Relaxed structures from a DFT study of interstitial H near the interface of Al2O3 on Si(001)

They can include metastable forms and reference structures, such as a clean host or a free molecule. Learned potentials proposed many of the starting structures, and made any amorphous part.

A periodic cell (Al54H5O93Si104, net moment 1 μB), relaxed in r2SCAN:
256
Lattice="10.8885 0 0 0 10.8885 0 0.0498 0.3116 31.9149" pbc="T T T"
O 1.474 4.256 0.039
O 4.059 7.114 0.099
Si 8.144 2.459 0.168
H 8.374 3.925 0.273
Si 0.261 5.295 0.543
Si 5.11 5.921 0.526
Si 5.992 10.431 0.49
Si 7.748 8.787 0.641
Si 10.652 0.507 0.69
Si 2.579 3.199 0.699
Si 3.058 8.267 0.72
Si 6.866 1.395 1.803
Si 1.397 6.982 1.804
Si 6.833 6.974 1.825
Si 9.496 9.734 1.886
Si 1.44 1.568 1.961
Si 4.108 4.364 1.992
Si 4.327 9.68 2.013
Si 9.785 4.29 2.141
Si 5.534 2.878 3.15
Si 2.86 0.171 3.233
Si 8.232 5.637 3.214
Si 0.05 8.347 3.169
Si 8.22 0.202 3.323
Si 2.719 5.685 3.322
Si 0.117 2.85 3.438
Si 5.575 8.276 3.372
Si 4.18 1.563 4.598
Si 6.878 4.239 4.559
Si 9.583 7.01 4.591
Si 1.437 9.695 4.558
Si 9.585 1.515 4.71
Si 1.457 4.279 4.716
Si 4.132 6.978 4.679
Si 6.905 9.686 4.691
Si 0.094 0.139 5.983
Si 5.51 0.182 5.989
Si 2.837 2.899 6.012
Si 8.215 2.914 5.996
Si 0.044 5.644 5.991
Si 5.516 5.584 5.963
Si 8.27 8.342 6.026
Si 2.771 8.357 5.986
Si 1.441 1.522 7.342
Si 6.873 6.958 7.337
Si 4.134 9.707 7.348
Si 6.872 1.539 7.364
Si 4.183 4.251 7.364
Si 9.582 4.272 7.353
Si 1.425 6.99 7.356
Si 9.635 9.696 7.371
Si 2.777 0.16 8.72
Si 8.257 0.171 8.707
Si 0.057 2.883 8.694
Si 5.516 2.9 8.726
Si 2.802 5.612 8.696
Si 8.228 5.617 8.721
Si 0.081 8.343 8.731
Si 5.504 8.328 8.692
Si 4.143 1.528 10.049
Si 1.425 4.249 10.041
Si 6.887 9.686 10.048
Si 9.595 1.529 10.1
Si 6.88 4.25 10.085
Si 4.159 6.961 10.078
Si 9.589 6.999 10.065
Si 1.42 9.694 10.108
Si 5.54 0.191 11.377
Si 2.763 2.863 11.396
Si 0.063 5.627 11.382
Si 2.783 8.309 11.435
Si 8.228 8.335 11.448
Si 0.048 0.155 11.485
Si 8.203 2.875 11.457
Si 5.555 5.626 11.451
Si 4.18 4.19 12.703
Si 9.562 4.305 12.726
Si 4.202 9.701 12.687
Si 1.421 1.532 12.82
Si 6.849 1.496 12.847
Si 1.399 6.946 12.793
Si 6.92 6.978 12.865
Si 9.537 9.695 12.861
Si 2.837 5.528 14.018
Si 10.859 2.95 14.072
Si 5.542 8.43 14.114
Si 2.867 11.001 14.072
Si 5.462 2.87 14.177
Si 8.285 5.58 14.241
Si 10.889 8.284 14.176
Si 8.164 0.155 14.288
Si 4.159 6.982 15.27
Si 1.459 4.199 15.375
Si 1.447 9.681 15.379
Si 9.508 1.666 15.534
Si 6.838 4.202 15.548
Si 4.11 1.481 15.57
Si 9.608 6.95 15.696
Si 6.778 9.688 15.728
Si 0.47 0.612 16.422
Si 2.167 2.29 16.582
Si 2.678 8.142 16.627
Si 5.694 5.91 16.654
Si 0.525 5.808 16.764
Si 7.981 8.102 17.038
Si 5.595 0.43 17.101
Si 7.958 2.729 17.054
O 1.58 7.018 17.174
O 6.858 6.909 17.3
O 6.967 1.383 17.518
H 4.896 5.368 17.771
O 3.602 8.724 17.805
H 0.158 0.327 17.852
O 2.189 2.354 18.246
O 0.429 5.033 18.206
O 8.527 8.75 18.408
O 8.291 3.345 18.486
O 5.191 0.37 18.737
Al 1.61 0.842 19.285
Al 1.058 3.619 19.255
O 1.5 10.017 19.28
Al 7.022 0.88 19.413
Al 3.738 8.259 19.46
O 8.784 0.606 19.609
O 2.5 4.665 19.591
O 5.439 7.611 19.599
O 0.346 2.041 19.704
Al 1.163 6.044 19.747
O 5.428 4.688 19.822
O 7.923 5.611 19.859
Al 8.65 9.634 19.943
Al 6.261 6.151 20.033
O 2.253 7.465 20.002
O 10.692 7.203 20.091
Al 7.624 3.773 20.151
O 6.58 2.286 20.321
O 6.907 10.159 20.319
Al 0.862 8.771 20.356
Al 4.439 11.082 20.424
O 2.893 1.034 20.508
Al 9.826 1.594 20.642
Al 3.909 4.418 20.566
O 0.274 4.677 20.573
Al 9.12 6.633 20.701
O 4.287 9.387 20.711
O 10.179 9.627 20.81
Al 6.032 8.703 20.976
O 8.079 8.105 21.09
O 9.067 3.13 21.166
O 4.137 3.024 21.615
O 6.108 6.606 21.787
O 5.23 0.716 21.931
O 3.408 5.487 21.994
O 10.585 0.923 22.076
Al 2.817 1.902 22.051
Al 5.849 2.484 22.067
O 6.925 4.044 22.058
Al 10.421 4.444 22.136
O 1.384 9.187 22.115
O 9.074 5.691 22.23
O 1.522 3.111 22.355
Al 10.655 10.016 22.524
O 6.226 9.121 22.745
Al 4.653 6.451 22.752
O 7.367 1.658 22.915
Al 8.197 8.427 22.9
Al 6.676 10.917 22.929
Al 8.325 3.108 22.977
Al 2.164 4.643 22.959
O 0.714 5.606 23.047
Al 7.216 5.56 23.102
O 9.99 8.286 23.175
O 2.164 0.902 23.324
O 3.98 7.943 23.272
O 8.36 10.198 23.273
O 10.072 3.186 23.441
Al 2.424 8.745 23.422
Al 0.441 1.842 23.486
O 5.261 2.7 23.956
O 5.478 5.543 23.984
Al 10.899 6.982 23.951
O 7.648 7.127 23.971
O 7.947 4.334 24.313
Al 4.974 9.159 24.284
O 10.806 10.738 24.264
O 2.966 4.111 24.413
O 5.726 10.805 24.505
O 1.46 7.822 24.594
Al 4.728 4.179 24.694
O 3.193 9.762 24.705
Al 9.179 10.413 24.846
Al 2.083 0.412 25.072
Al 5.013 1.386 25.069
O 0.997 2.053 25.28
O 10.24 6.164 25.359
Al 8.87 5.052 25.592
O 3.392 1.555 25.693
Al 7.395 7.648 25.665
O 5.704 8.264 25.651
O 8.574 8.991 25.72
Al 2.285 3.145 25.843
O 8.568 0.548 26.162
Al 1.974 8.407 26.23
O 5.819 1.956 26.541
O 4.46 4.311 26.466
O 7.719 6.066 26.471
O 1.43 10.189 26.46
O 1.839 4.901 26.55
O 9.921 4.223 26.778
O 3.454 7.417 26.769
Al 0.275 5.721 26.914
Al 7.334 1.331 27.089
Al 3.383 5.68 27.064
O 0.769 7.497 27.219
Al 5.178 8.096 27.423
Al 8.222 9.728 27.371
Al 4.674 2.818 27.643
O 2.694 2.868 27.733
O 7.236 8.265 27.689
Al 0.398 10.817 27.763
O 7.965 2.699 27.93
Al 9.689 2.948 27.918
O 9.922 9.689 27.991
Al 7.588 6.557 28.201
O 7.049 10.893 28.199
O 10.61 1.491 28.311
O 5.639 6.525 28.279
O 4.676 9.426 28.36
Al 10.614 8.095 28.535
O 9.389 6.863 28.607
O 0.489 5.207 28.697
O 4.398 1.335 28.777
O 3.302 5.258 28.847
O 5.563 3.757 28.878
Al 1.888 4.182 28.877
Al 2.672 1.522 28.96
O 1.769 10.917 28.965
Al 5.446 10.748 29.115
Al 7.253 3.53 29.346
O 7.909 5.154 29.321
Al 4.992 5.36 29.416
O 9.845 3.471 29.628
Al 9.775 5.359 29.64
O 1.614 2.683 29.9
O 0.535 8.564 29.937
Al 10.818 2.062 30.154
Al 1.362 9.938 30.418
O 7.397 2.504 30.713
O 5.648 10.836 30.844
O 0.348 0.445 31.048
O 5.502 5.5 31.045
O 10.26 5.931 31.206
H 8.229 8.732 31.172
H 3.438 2.885 31.531
O 2.603 9.634 31.527
O 9.762 2.063 31.872

A periodic cell (Al54H5O93Si104, net moment 1 μB), relaxed in r2SCAN:
256
Lattice="10.8885 0 0 0 10.8885 0 0.0498 0.3116 31.9149" pbc="T T T"
O 1.486 4.232 0.053
O 4.034 7.085 0.125
Si 8.327 2.511 0.512
Si 0.288 5.316 0.486
Si 5.109 5.912 0.546
Si 5.985 10.406 0.493
Si 10.693 0.425 0.676
Si 2.579 3.166 0.714
H 8.48 5.129 0.656
Si 3.041 8.249 0.722
Si 7.717 8.738 0.659
Si 9.376 4.313 1.666
Si 6.832 1.313 1.848
Si 1.385 6.964 1.823
Si 6.778 6.973 1.889
Si 9.482 9.687 1.881
Si 1.404 1.557 1.965
Si 4.106 4.335 1.997
Si 4.289 9.687 2.011
Si 2.818 0.161 3.242
Si 5.507 2.836 3.167
Si 8.161 5.605 3.236
Si 0.017 8.309 3.18
Si 8.194 0.133 3.346
Si 10.869 2.893 3.286
Si 2.707 5.662 3.32
Si 5.513 8.286 3.391
Si 4.137 1.54 4.606
Si 6.828 4.21 4.584
Si 1.355 4.258 4.633
Si 9.548 6.965 4.591
Si 1.397 9.676 4.556
Si 9.545 1.532 4.657
Si 4.088 6.968 4.69
Si 6.866 9.651 4.717
Si 0.051 0.147 5.951
Si 5.474 0.165 6
Si 2.746 2.883 5.964
Si 8.179 2.889 5.996
Si 0.011 5.618 5.987
Si 5.466 5.568 5.971
Si 2.727 8.343 5.993
Si 8.228 8.294 6.029
Si 1.394 1.506 7.331
Si 4.105 4.232 7.335
Si 9.547 4.248 7.35
Si 6.832 6.926 7.348
Si 9.592 9.687 7.343
Si 6.835 1.522 7.367
Si 1.384 6.971 7.355
Si 4.098 9.688 7.351
Si 2.739 0.147 8.712
Si 8.22 0.15 8.702
Si 0.02 2.865 8.694
Si 5.46 2.89 8.704
Si 2.76 5.597 8.695
Si 8.195 5.593 8.723
Si 0.039 8.337 8.715
Si 5.468 8.31 8.695
Si 4.106 1.515 10.042
Si 1.387 4.233 10.04
Si 6.853 9.668 10.047
Si 9.559 1.509 10.096
Si 6.834 4.231 10.076
Si 4.123 6.942 10.077
Si 9.553 6.988 10.057
Si 1.383 9.68 10.099
Si 5.508 0.18 11.37
Si 2.732 2.851 11.393
Si 8.164 2.858 11.448
Si 0.029 5.618 11.377
Si 2.748 8.296 11.428
Si 8.198 8.321 11.447
Si 0.017 0.141 11.482
Si 5.524 5.612 11.45
Si 4.15 4.176 12.7
Si 9.526 4.293 12.716
Si 4.171 9.687 12.68
Si 1.393 1.519 12.816
Si 6.819 1.481 12.845
Si 1.368 6.934 12.79
Si 6.892 6.965 12.863
Si 9.509 9.68 12.86
Si 2.81 5.518 14.014
Si 10.831 2.942 14.064
Si 5.517 8.421 14.109
Si 2.842 10.989 14.068
Si 5.436 2.859 14.174
Si 8.259 5.569 14.239
Si 10.865 8.274 14.177
Si 8.138 0.144 14.285
Si 4.136 6.972 15.265
Si 1.433 4.189 15.371
Si 1.423 9.674 15.379
Si 9.487 1.657 15.527
Si 6.812 4.191 15.546
Si 4.09 1.466 15.567
Si 9.586 6.937 15.696
Si 6.755 9.676 15.727
Si 0.447 0.604 16.425
Si 2.151 2.28 16.577
Si 2.663 8.138 16.624
Si 5.67 5.9 16.652
Si 0.511 5.802 16.765
Si 7.944 2.724 17.049
Si 7.961 8.091 17.038
Si 5.582 0.425 17.104
O 1.564 7.016 17.173
O 6.838 6.894 17.302
O 6.957 1.378 17.517
H 4.865 5.363 17.766
O 3.598 8.718 17.795
H 0.133 0.316 17.853
O 2.201 2.351 18.24
O 0.431 5.03 18.208
O 8.511 8.745 18.403
O 8.284 3.346 18.477
O 5.187 0.367 18.742
Al 1.618 0.849 19.287
Al 1.069 3.623 19.25
O 1.512 10.024 19.273
Al 7.023 0.88 19.414
Al 3.746 8.264 19.453
O 8.785 0.606 19.602
O 2.514 4.667 19.585
O 5.448 7.62 19.589
O 0.347 2.048 19.681
Al 1.175 6.046 19.748
O 5.44 4.695 19.819
O 7.937 5.615 19.858
Al 8.653 9.632 19.937
Al 6.274 6.159 20.019
O 2.263 7.47 20
Al 7.633 3.777 20.148
O 10.705 7.206 20.089
O 6.586 2.291 20.318
O 6.913 10.159 20.324
Al 0.871 8.779 20.35
Al 4.439 11.085 20.429
O 2.895 1.043 20.515
Al 9.835 1.598 20.628
Al 3.922 4.423 20.564
O 0.292 4.678 20.575
Al 9.138 6.629 20.703
O 4.291 9.388 20.712
O 10.185 9.629 20.799
Al 6.037 8.699 20.979
O 8.097 8.106 21.088
O 9.079 3.131 21.161
O 4.146 3.032 21.624
O 6.12 6.625 21.773
O 5.236 0.724 21.93
O 10.625 0.928 22.042
O 6.94 4.056 22.05
O 3.425 5.496 21.99
Al 2.822 1.908 22.06
Al 5.861 2.494 22.066
Al 10.456 4.43 22.146
O 1.395 9.211 22.106
O 9.101 5.687 22.232
O 1.532 3.115 22.368
Al 10.658 10.032 22.512
Al 4.668 6.464 22.743
O 6.236 9.131 22.744
O 7.383 1.664 22.902
Al 8.223 8.441 22.891
Al 6.685 10.926 22.91
Al 8.339 3.115 22.969
Al 2.193 4.642 22.965
O 0.74 5.602 23.052
Al 7.239 5.572 23.094
O 10.014 8.301 23.173
O 8.372 10.215 23.249
O 2.192 0.893 23.335
O 4 7.96 23.262
O 10.083 3.166 23.447
Al 2.446 8.768 23.404
Al 0.439 1.802 23.512
Al 10.922 6.989 23.94
O 5.314 2.723 23.964
O 5.504 5.567 23.976
O 7.672 7.142 23.958
O 10.771 10.815 24.243
O 7.961 4.343 24.305
Al 5.001 9.172 24.279
O 3.019 4.11 24.405
O 5.756 10.822 24.505
O 1.483 7.839 24.568
Al 4.775 4.2 24.699
O 3.222 9.756 24.72
Al 9.156 10.478 24.836
Al 2.166 0.443 25.09
Al 5.095 1.418 25.09
O 1.057 2.056 25.296
O 10.261 6.155 25.344
Al 8.882 5.056 25.587
Al 7.418 7.672 25.648
O 5.73 8.282 25.646
O 3.467 1.574 25.704
O 8.572 9.04 25.696
Al 2.334 3.164 25.842
O 8.576 0.603 26.181
Al 2.024 8.437 26.191
O 7.733 6.089 26.448
O 1.458 10.218 26.435
O 4.512 4.344 26.476
O 1.877 4.922 26.503
O 5.897 2.018 26.56
O 9.892 4.213 26.792
O 3.493 7.437 26.757
Al 0.308 5.734 26.883
Al 3.406 5.702 27.052
Al 7.378 1.374 27.171
O 0.821 7.511 27.167
Al 5.206 8.11 27.417
Al 8.245 9.754 27.358
O 2.747 2.901 27.733
Al 4.746 2.87 27.67
O 7.271 8.288 27.679
Al 0.431 10.856 27.744
O 9.955 9.721 27.947
Al 9.703 2.981 27.989
O 7.989 2.661 28.153
Al 7.635 6.586 28.175
O 7.073 10.893 28.216
O 10.636 1.516 28.337
O 5.678 6.548 28.275
O 4.7 9.433 28.367
O 9.459 6.88 28.514
Al 10.664 8.127 28.464
O 0.537 5.194 28.637
O 4.452 1.362 28.771
O 3.333 5.281 28.84
Al 2.724 1.546 28.945
O 5.62 3.787 28.942
Al 1.931 4.187 28.885
O 1.823 10.946 28.929
Al 5.471 10.757 29.114
O 7.986 5.224 29.311
Al 5.017 5.403 29.421
Al 7.302 3.631 29.511
Al 9.851 5.408 29.595
O 9.924 3.512 29.688
O 1.666 2.689 29.902
O 0.595 8.593 29.855
Al 10.867 2.065 30.177
Al 1.429 9.943 30.368
O 5.698 10.896 30.839
O 0.417 0.424 31.033
O 5.529 5.55 31.046
O 7.51 3.052 31.103
O 10.461 6.065 31.072
H 8.181 8.651 31.193
O 2.638 9.607 31.502
H 3.448 2.843 31.558
O 9.77 1.949 31.87

A periodic cell (Al54H5O93Si104, charge +1), relaxed in r2SCAN:
256
Lattice="10.8885 0 0 0 10.8885 0 0.0498 0.3116 31.9149" pbc="T T T"
O 1.409 4.234 0.043
O 4.056 7.018 0.024
Si 0.206 5.294 0.53
Si 5.998 10.424 0.488
Si 8.333 2.63 0.565
Si 7.725 8.758 0.628
Si 10.636 0.472 0.652
Si 2.519 3.177 0.682
Si 5.08 5.932 0.696
Si 3.055 8.21 0.653
Si 6.847 1.34 1.829
Si 1.379 6.957 1.781
Si 1.389 1.544 1.948
Si 9.554 4.17 1.901
Si 6.821 6.993 1.885
Si 9.481 9.701 1.866
Si 4.051 4.3 2.023
Si 4.295 9.649 1.966
Si 2.816 0.133 3.203
Si 5.504 2.824 3.168
Si 8.196 5.581 3.195
Si 0.033 8.319 3.152
Si 8.197 0.142 3.337
Si 10.882 2.853 3.336
Si 2.676 5.668 3.324
Si 5.517 8.28 3.389
Si 1.404 9.669 4.548
Si 4.128 1.515 4.588
Si 6.837 4.21 4.561
Si 9.559 6.966 4.561
Si 9.551 1.496 4.688
Si 1.364 4.246 4.656
Si 4.09 6.955 4.682
Si 6.872 9.653 4.707
Si 0.059 0.121 5.965
Si 5.472 0.156 5.991
Si 2.758 2.866 5.965
Si 8.18 2.884 5.989
Si 5.476 5.558 5.96
Si 10.895 5.616 5.982
Si 2.732 8.336 5.985
Si 8.237 8.287 6.01
Si 1.4 1.495 7.334
Si 4.119 4.218 7.329
Si 9.545 4.244 7.346
Si 6.838 6.922 7.336
Si 1.387 6.965 7.348
Si 4.1 9.68 7.348
Si 9.597 9.665 7.345
Si 6.834 1.516 7.359
Si 2.744 0.138 8.713
Si 8.224 0.142 8.693
Si 0.023 2.859 8.688
Si 5.466 2.88 8.705
Si 2.766 5.586 8.684
Si 8.196 5.588 8.718
Si 0.044 8.323 8.718
Si 5.474 8.302 8.688
Si 4.11 1.506 10.042
Si 1.392 4.226 10.035
Si 6.857 9.662 10.042
Si 9.561 1.501 10.09
Si 6.838 4.224 10.073
Si 4.127 6.934 10.069
Si 9.556 6.977 10.057
Si 1.386 9.672 10.099
Si 5.513 0.172 11.369
Si 2.734 2.844 11.39
Si 8.168 2.851 11.445
Si 0.034 5.609 11.376
Si 5.526 5.606 11.447
Si 2.752 8.287 11.425
Si 8.201 8.316 11.443
Si 0.019 0.135 11.48
Si 4.151 4.17 12.698
Si 9.531 4.285 12.716
Si 4.174 9.68 12.678
Si 1.395 1.514 12.814
Si 6.823 1.476 12.843
Si 1.371 6.927 12.789
Si 6.894 6.96 12.86
Si 9.512 9.675 12.859
Si 2.813 5.513 14.014
Si 10.835 2.936 14.064
Si 5.519 8.415 14.108
Si 2.844 10.982 14.066
Si 5.439 2.854 14.17
Si 8.263 5.566 14.236
Si 10.867 8.268 14.177
Si 8.143 0.14 14.285
Si 4.139 6.966 15.266
Si 1.434 4.186 15.372
Si 1.425 9.667 15.378
Si 9.491 1.652 15.529
Si 6.814 4.189 15.541
Si 4.093 1.463 15.563
Si 9.588 6.933 15.699
Si 6.758 9.672 15.725
Si 0.452 0.6 16.425
Si 2.154 2.277 16.573
Si 2.663 8.131 16.625
Si 5.673 5.897 16.653
Si 0.512 5.797 16.771
Si 7.945 2.725 17.044
Si 7.961 8.089 17.04
Si 5.586 0.422 17.099
O 1.566 7.01 17.181
O 6.839 6.892 17.309
O 6.959 1.377 17.513
H 4.873 5.356 17.769
O 3.598 8.718 17.794
H 0.143 0.318 17.857
O 2.2 2.35 18.238
O 0.429 5.026 18.217
O 8.506 8.748 18.408
O 8.274 3.347 18.476
O 5.193 0.366 18.739
Al 1.085 3.621 19.25
Al 1.621 0.847 19.284
O 1.521 10.021 19.279
Al 7.026 0.889 19.407
Al 3.742 8.275 19.454
O 8.789 0.614 19.601
O 2.528 4.672 19.576
O 5.445 7.629 19.594
O 0.358 2.05 19.698
Al 1.184 6.045 19.745
O 5.453 4.694 19.829
O 7.937 5.623 19.853
Al 8.655 9.645 19.935
Al 6.275 6.169 20.011
O 2.267 7.471 20.008
Al 7.618 3.785 20.139
O 10.708 7.202 20.088
O 6.584 2.29 20.325
Al 0.873 8.775 20.347
O 6.914 10.178 20.338
Al 4.447 0.203 20.423
O 2.903 1.047 20.509
Al 9.834 1.61 20.628
Al 3.926 4.427 20.565
O 0.326 4.671 20.595
Al 9.131 6.645 20.689
O 4.292 9.397 20.715
O 10.189 9.632 20.8
Al 6.035 8.713 20.977
O 8.093 8.118 21.085
O 9.072 3.144 21.157
O 4.149 3.038 21.624
O 6.123 6.623 21.774
O 5.222 0.734 21.943
O 3.422 5.49 22.006
O 10.605 0.937 22.056
Al 2.845 1.895 22.061
Al 5.859 2.502 22.066
O 6.936 4.06 22.057
Al 10.438 4.456 22.14
O 1.396 9.201 22.107
O 9.094 5.707 22.225
O 1.562 3.104 22.414
Al 10.672 10.037 22.509
Al 4.669 6.467 22.74
O 6.235 9.137 22.748
O 7.369 1.676 22.922
Al 8.224 8.452 22.881
Al 6.681 10.933 22.913
Al 8.336 3.123 22.965
Al 2.19 4.648 22.987
O 0.731 5.603 23.068
Al 7.236 5.583 23.082
O 10.012 8.311 23.179
O 2.186 0.875 23.322
O 4.002 7.962 23.262
O 8.369 10.222 23.259
O 10.082 3.188 23.437
Al 2.443 8.755 23.403
Al 0.451 1.838 23.485
Al 10.92 6.999 23.942
O 5.283 2.743 23.974
O 5.504 5.584 23.987
O 7.676 7.151 23.952
O 7.964 4.36 24.306
Al 4.996 9.175 24.275
O 10.803 10.787 24.253
O 2.998 4.174 24.477
O 5.739 10.827 24.507
O 1.488 7.825 24.578
Al 4.776 4.224 24.722
O 3.202 9.734 24.741
Al 9.177 10.464 24.829
Al 2.117 0.42 25.064
Al 5.055 1.419 25.073
O 1.027 2.061 25.29
O 10.267 6.189 25.368
Al 8.88 5.092 25.575
Al 7.413 7.687 25.627
O 3.426 1.556 25.672
O 5.729 8.296 25.654
O 8.581 9.037 25.709
Al 2.331 3.124 25.84
O 8.584 0.6 26.169
Al 2.04 8.452 26.185
O 7.724 6.114 26.449
O 1.452 10.22 26.445
O 4.554 4.374 26.513
O 5.858 2.006 26.556
O 1.862 4.885 26.658
O 9.891 4.253 26.79
O 3.505 7.437 26.77
Al 0.28 5.775 26.927
Al 7.353 1.359 27.119
Al 3.426 5.71 27.06
O 0.843 7.532 27.198
Al 5.213 8.138 27.427
Al 8.25 9.767 27.356
O 2.793 2.877 27.713
Al 4.765 2.874 27.697
O 7.258 8.318 27.696
Al 0.428 10.871 27.732
Al 9.696 2.971 27.916
O 9.956 9.74 27.961
O 7.981 2.654 28.085
Al 7.64 6.629 28.165
O 7.069 10.91 28.206
O 10.632 1.536 28.305
O 5.688 6.585 28.339
O 4.689 9.452 28.377
O 9.462 6.901 28.506
Al 10.667 8.154 28.48
O 0.498 5.225 28.703
O 4.452 1.379 28.809
Al 1.916 4.212 28.758
O 3.366 5.265 28.861
O 1.804 10.959 28.939
Al 2.716 1.557 28.95
O 5.689 3.772 28.985
Al 5.473 10.773 29.113
O 7.953 5.276 29.306
Al 5.048 5.373 29.389
Al 7.434 3.623 29.473
O 9.791 3.502 29.643
Al 9.813 5.434 29.609
O 1.617 2.736 29.832
O 0.541 8.6 29.913
Al 10.835 2.1 30.137
Al 1.395 9.961 30.375
O 5.737 10.93 30.831
O 0.382 0.47 31.017
O 5.597 5.426 31.138
O 7.448 3.4 31.213
O 10.25 6.003 31.179
H 8.178 8.662 31.162
H 6.247 4.688 31.324
O 2.654 9.584 31.447
H 3.393 2.885 31.509
O 9.702 2.004 31.833
